Relaxed structures from a DFT study of these cases:
- CF3C2H4SH adsorbed on amorphous HfO2 with 6.7 OH per nm²
- the reaction CF3C2H4SH → C3H4F3S* + H* (by S-H scission) on amorphous HfO2 with 6.7 OH per nm²
- the reaction OH* + CF3C2H4SH → C3H4F3S* + H2O on amorphous HfO2 with 6.7 OH per nm²

They can include metastable forms and reference structures, such as a clean host or a free molecule. Learned potentials proposed many of the starting structures, and made any amorphous part.

A slab (C3F3H17Hf28O62S), relaxed in r2SCAN+rVV10 with the first 49 atoms held:
114
Lattice="11.0452 0 0 -0.3012 10.8186 0 0 0 32.5" pbc="T T F"
H 3.936 6.808 6
O 4.147 7.473 6.655
H 0.503 1.544 7.021
H 2.618 3.776 7.005
O 1.034 0.885 7.479
O 1.971 3.436 7.627
H 6.892 8.544 7.691
O 1.544 9.102 7.869
O 9.528 8.735 8.066
Hf 3.057 7.979 8.209
H 4.377 10.627 8.22
O 2.018 6.307 8.3
O 4.565 9.685 8.312
O 6.901 8.257 8.61
Hf -0.088 9.996 8.559
O 10.165 4.413 8.75
Hf 2.333 1.742 8.914
O 4.261 1.958 8.916
Hf 1.026 4.792 8.981
H 6.879 6.044 8.958
O 9.872 0.572 9.287
O 6.962 5.309 9.578
O 7.571 2.533 9.751
Hf 8.725 8.243 9.782
O 1.72 0.124 9.932
Hf 5.617 9.168 10.042
O 1.548 3.061 10.13
Hf 8.717 4.309 10.109
O 3.958 7.954 10.117
Hf 5.618 2.347 10.356
O 9.403 6.454 10.389
O 10.53 9.066 10.431
O 5.564 0.263 10.567
Hf 8.797 1.012 10.78
O 7.66 9.826 10.836
O 0.983 5.385 10.872
O 5.046 4.194 10.951
O 6.887 7.56 10.973
O 9.74 2.813 11.216
Hf 6.206 5.764 11.69
O 1.466 8.172 11.661
Hf 0.733 10.249 11.7
Hf -0.152 6.857 11.828
Hf 0.517 3.438 11.92
O 7.726 4.499 11.956
O 4.279 2.079 12.061
O 6.846 1.814 12.203
Hf 3.387 7.977 12.179
O 5.192 9.052 12.168
O 9.946 0.168 12.269
O 0.977 1.478 12.337
O 4.178 6.117 12.333
O 2.794 10.183 12.546
Hf 5.149 0.299 12.64
O 10.289 5.037 12.589
Hf 7.384 8.696 12.743
Hf 4.031 3.997 12.787
O 9.409 8.095 12.791
O 2.086 3.895 13.152
O 6.763 6.875 13.466
O 6.697 10.457 13.485
Hf 7.461 3.13 13.604
O 5.781 4.286 13.62
O 0.447 9.909 13.723
O 0.398 6.859 13.91
Hf 10.784 1.068 13.988
O -0.069 3.158 14.214
O 3.014 8.11 14.242
O 8.856 1.747 14.287
O 4.448 0.097 14.539
Hf 10.245 5.146 14.572
Hf 10.17 8.601 14.735
O 8.278 4.731 14.816
O 7.923 8.74 14.846
Hf 2.246 10.081 14.766
H 5.707 5.042 14.908
O 6.529 1.862 15.034
O 3.202 5.211 15.02
Hf 7.901 0.145 15.14
O 1.559 1.224 15.065
Hf 1.871 3.325 15.15
O 3.89 2.838 15.194
Hf 7.482 6.658 15.356
Hf 1.936 6.792 15.377
O 9.614 10.515 15.379
O 9.498 6.837 15.617
O 0.749 5.04 15.82
O 5.815 5.481 15.826
O 0.98 8.626 15.845
Hf 4.905 1.343 16.067
O 3.098 10.701 16.704
O 6.582 0.004 16.753
Hf 4.187 4.693 16.845
O 2.374 3.568 17.227
O 2.956 6.482 17.178
H 6.255 9.966 17.222
H 9.629 9.065 17.42
O 5.047 2.809 17.547
H 2.508 10.736 17.464
H 1.69 4.103 17.647
S 6.977 7.656 17.711
H 2.979 6.922 18.031
H 9.141 6.702 18.218
H 5.491 2.987 18.381
C 9.427 8.819 18.463
O 4.948 5.259 18.565
C 8.584 7.559 18.595
H 5.487 6.057 18.669
F 0.42 7.617 18.707
H 8.918 9.68 18.901
F 0.495 9.775 18.934
C 10.765 8.689 19.143
H 8.351 7.375 19.644
F 10.642 8.548 20.479

A slab (C3F3H17Hf28O62S), relaxed in r2SCAN+rVV10 with the first 49 atoms held:
114
Lattice="11.0452 0 0 -0.3012 10.8186 0 0 0 32.5" pbc="T T F"
H 3.936 6.808 6
O 4.146 7.474 6.655
H 0.503 1.544 7.021
H 2.618 3.776 7.005
O 1.034 0.885 7.479
O 1.971 3.436 7.627
H 6.892 8.544 7.691
O 1.544 9.102 7.87
O 9.528 8.735 8.066
Hf 3.057 7.979 8.209
H 4.377 10.627 8.22
O 2.018 6.307 8.3
O 4.565 9.685 8.312
O 6.901 8.256 8.61
Hf -0.088 9.996 8.558
O 10.165 4.413 8.75
Hf 2.333 1.742 8.914
O 4.261 1.958 8.916
Hf 1.026 4.792 8.981
H 6.879 6.044 8.958
O 9.872 0.572 9.287
O 6.962 5.309 9.578
O 7.57 2.533 9.751
Hf 8.725 8.243 9.782
O 1.72 0.124 9.932
Hf 5.617 9.168 10.042
O 1.548 3.061 10.13
Hf 8.717 4.309 10.109
O 3.958 7.954 10.117
Hf 5.618 2.347 10.356
O 9.403 6.454 10.39
O 10.53 9.066 10.431
O 5.564 0.263 10.567
Hf 8.797 1.012 10.78
O 7.66 9.826 10.836
O 0.983 5.385 10.872
O 5.046 4.194 10.951
O 6.887 7.56 10.973
O 9.74 2.813 11.216
Hf 6.206 5.764 11.69
O 1.466 8.172 11.661
Hf 0.732 10.249 11.7
Hf -0.152 6.857 11.828
Hf 0.517 3.438 11.92
O 7.726 4.499 11.956
O 4.279 2.08 12.061
O 6.846 1.814 12.203
Hf 3.387 7.977 12.179
O 5.192 9.052 12.168
O 9.956 0.168 12.262
O 0.982 1.48 12.339
O 4.178 6.116 12.335
O 2.794 10.183 12.543
Hf 5.15 0.299 12.636
O 10.291 5.039 12.591
Hf 7.386 8.695 12.746
Hf 4.034 3.993 12.795
O 9.408 8.096 12.799
O 2.085 3.908 13.15
O 6.759 6.875 13.461
O 6.703 10.459 13.487
Hf 7.469 3.135 13.601
O 5.786 4.291 13.623
O 0.451 9.904 13.725
O 0.399 6.863 13.912
Hf 10.785 1.066 13.986
O -0.067 3.157 14.213
O 3.015 8.113 14.241
O 8.858 1.747 14.272
O 4.447 0.102 14.532
Hf 10.246 5.148 14.576
Hf 10.17 8.601 14.749
O 8.282 4.725 14.807
Hf 2.247 10.083 14.763
H 5.724 5.014 14.921
O 7.92 8.735 14.86
O 3.208 5.216 15.027
Hf 7.898 0.156 15.139
O 1.561 1.224 15.063
O 6.545 1.873 15.051
Hf 1.869 3.324 15.142
O 3.893 2.843 15.159
Hf 7.476 6.656 15.347
Hf 1.938 6.795 15.371
O 9.612 10.515 15.362
O 9.492 6.835 15.619
O 0.755 5.041 15.82
O 5.83 5.454 15.842
O 0.986 8.623 15.855
Hf 4.903 1.353 16.052
O 3.095 10.717 16.701
O 6.219 10.76 16.704
Hf 4.183 4.7 16.845
H 6.071 9.847 17.028
O 2.381 3.555 17.217
O 2.957 6.488 17.181
H 8.672 9.181 17.248
H 2.486 10.805 17.441
O 5.043 2.811 17.537
H 1.692 4.076 17.644
S 6.848 7.648 17.645
H 3.035 6.955 18.015
C 8.344 8.593 18.107
F 9.494 0.57 18.332
H 9.146 7.896 18.348
H 5.474 2.998 18.376
O 4.914 5.239 18.589
H 5.442 6.015 18.81
H 7.139 10.072 19.139
C 8.076 9.529 19.279
C 9.157 10.566 19.41
F 10.386 10.02 19.517
H 8.012 8.983 20.221
F 9.277 0.53 20.489
